Relaxed surfaces of Pd5Se (C2/m)

Miller indices refer to the conventional cell with roughly a = 9.3 Å, b = 4.4 Å, c = 5.5 Å, beta = 122.7°. A slab's termination, or an adsorbate's site, needn't be the most stable one. Unless it was free, the lattice is the bulk crystal's, which may come from another functional.

A (21-1) slab (30 Pd and 6 Se atoms), relaxed in RPBE with the first 12 atoms held:
36
Lattice="7.101 0 0 -2.4331 8.7401 0 0 0 22.4836" pbc="T T F"
Pd 0.188 7.457 10.272
Pd 0.059 0.241 10.427
Pd 4.312 1.489 10.459
Pd 1.464 2.738 10.49
Se 3.096 5.86 10.459
Pd -1.098 4.262 10.646
Pd 3.56 3.831 11.838
Se 6.468 2.234 12.025
Pd 0.999 5.356 11.993
Pd 5.252 6.604 12.025
Pd 2.403 7.853 12.056
Pd 2.275 0.637 12.212
Pd 2.936 5.983 7.162
Se -0.625 4.616 7.366
Pd 0.316 7.26 7.373
Pd 4.483 8.677 7.41
Pd 1.603 2.819 7.515
Pd 4.048 1.183 7.602
Se 1.872 0.561 8.484
Pd 6.224 2.459 8.578
Pd 5.183 6.246 8.833
Pd 3.728 3.817 8.922
Pd 1.091 5.129 9.048
Pd 2.571 7.86 9.125
Pd 6.992 0.234 13.359
Pd 1.372 2.965 13.436
Pd 5.836 4.277 13.562
Pd 4.38 1.848 13.651
Pd 3.34 5.634 13.906
Se 0.59 7.532 14
Pd -1.586 6.911 14.882
Pd 0.859 5.275 14.968
Pd 2.147 0.834 15.111
Se 3.087 3.478 15.118
Pd 2.648 8.157 15.074
Pd -0.473 2.111 15.321

A (21-1) slab with S added as an adsorbate (30 Pd, 1 S and 6 Se atoms), relaxed in RPBE with the first 18 atoms held:
37
Lattice="7.101 0 0 -2.4331 8.7401 0 0 0 22.4836" pbc="T T F"
Pd 2.936 5.983 5.912
Se -0.625 4.616 6.116
Pd 0.316 7.26 6.123
Pd 4.483 8.677 6.16
Pd 1.603 2.819 6.265
Pd 4.048 1.183 6.352
Se 1.872 0.561 7.234
Pd 6.224 2.459 7.328
Pd 5.183 6.246 7.583
Pd 3.728 3.817 7.672
Pd 1.091 5.129 7.798
Pd 2.571 7.86 7.875
Pd 0.188 7.457 9.022
Pd 0.059 0.241 9.177
Pd 4.312 1.489 9.209
Pd 1.464 2.738 9.24
Se 3.096 5.86 9.209
Pd -1.098 4.262 9.396
Se 6.478 2.156 10.643
Pd 5.123 6.659 10.606
Pd 3.566 3.861 10.719
Pd 1.058 5.325 10.739
Pd 2.408 7.92 10.74
Pd 2.24 0.602 10.893
Pd 4.551 1.664 12.148
Pd 1.324 2.863 12.091
Pd 5.793 4.575 12.236
Pd 7.032 0.102 12.415
Pd 3.189 5.991 12.597
Pd 0.001 7.139 12.561
Se 2.177 8.105 13.347
Pd 2.378 0.886 13.76
Pd 3.659 3.611 13.936
Pd 0.978 4.876 13.961
Pd -0.577 2.409 14.112
S 5.72 4.563 14.519
Se 1.683 2.754 15.161

A (21-1) slab with S added as an adsorbate (30 Pd, 1 S and 6 Se atoms), relaxed in RPBE with the first 18 atoms held:
37
Lattice="7.101 0 0 -2.4331 8.7401 0 0 0 22.4836" pbc="T T F"
Pd 2.936 5.983 5.912
Se -0.625 4.616 6.116
Pd 0.316 7.26 6.123
Pd 4.483 8.677 6.16
Pd 1.603 2.819 6.265
Pd 4.048 1.183 6.352
Se 1.872 0.561 7.234
Pd 6.224 2.459 7.328
Pd 5.183 6.246 7.583
Pd 3.728 3.817 7.672
Pd 1.091 5.129 7.798
Pd 2.571 7.86 7.875
Pd 0.188 7.457 9.022
Pd 0.059 0.241 9.177
Pd 4.312 1.489 9.209
Pd 1.464 2.738 9.24
Se 3.096 5.86 9.209
Pd -1.098 4.262 9.396
Pd 5.109 6.609 10.584
Se 6.456 2.147 10.656
Pd 3.541 3.894 10.718
Pd 1.027 5.452 10.848
Pd 2.356 7.942 10.759
Pd 2.254 0.56 10.942
Pd 1.341 2.912 12.039
Pd 4.516 1.717 12.223
Pd 5.857 4.342 12.24
Pd 6.964 0.186 12.265
Pd 3.305 6.181 12.729
Pd -0.463 7.092 12.85
Se 1.763 8.165 13.234
Pd 2.218 1.006 13.822
Pd 1.009 4.955 13.849
Pd 3.635 3.683 13.928
S 5.145 5.598 14.005
Pd -0.465 2.344 14.086
Se 1.63 2.964 15.176

A (21-1) slab (30 Pd and 6 Se atoms), relaxed in RPBE with the first 18 atoms held:
36
Lattice="7.101 0 0 -2.4331 8.7401 0 0 0 22.4836" pbc="T T F"
Pd 2.936 5.983 5.912
Se -0.625 4.616 6.116
Pd 0.316 7.26 6.123
Pd 4.483 8.677 6.16
Pd 1.603 2.819 6.265
Pd 4.048 1.183 6.352
Se 1.872 0.561 7.234
Pd 6.224 2.459 7.328
Pd 5.183 6.246 7.583
Pd 3.728 3.817 7.672
Pd 1.091 5.129 7.798
Pd 2.571 7.86 7.875
Pd 0.188 7.457 9.022
Pd 0.059 0.241 9.177
Pd 4.312 1.489 9.209
Pd 1.464 2.738 9.24
Se 3.096 5.86 9.209
Pd -1.098 4.262 9.396
Pd 5.117 6.623 10.561
Se 6.441 2.161 10.663
Pd 3.576 3.887 10.754
Pd 1.047 5.383 10.769
Pd 2.388 7.923 10.761
Pd 2.251 0.622 10.893
Pd 1.27 2.912 12.035
Pd 4.55 1.617 12.195
Pd 7.012 0.138 12.316
Pd 5.807 4.545 12.32
Pd -0.245 7.152 12.586
Pd 3.406 6.119 12.657
Se 1.935 7.991 13.333
Pd 3.549 3.615 13.704
Pd 2.273 0.956 13.769
Pd 1.062 5.056 13.777
Pd -0.565 2.505 14.036
Se 1.605 2.984 15.041
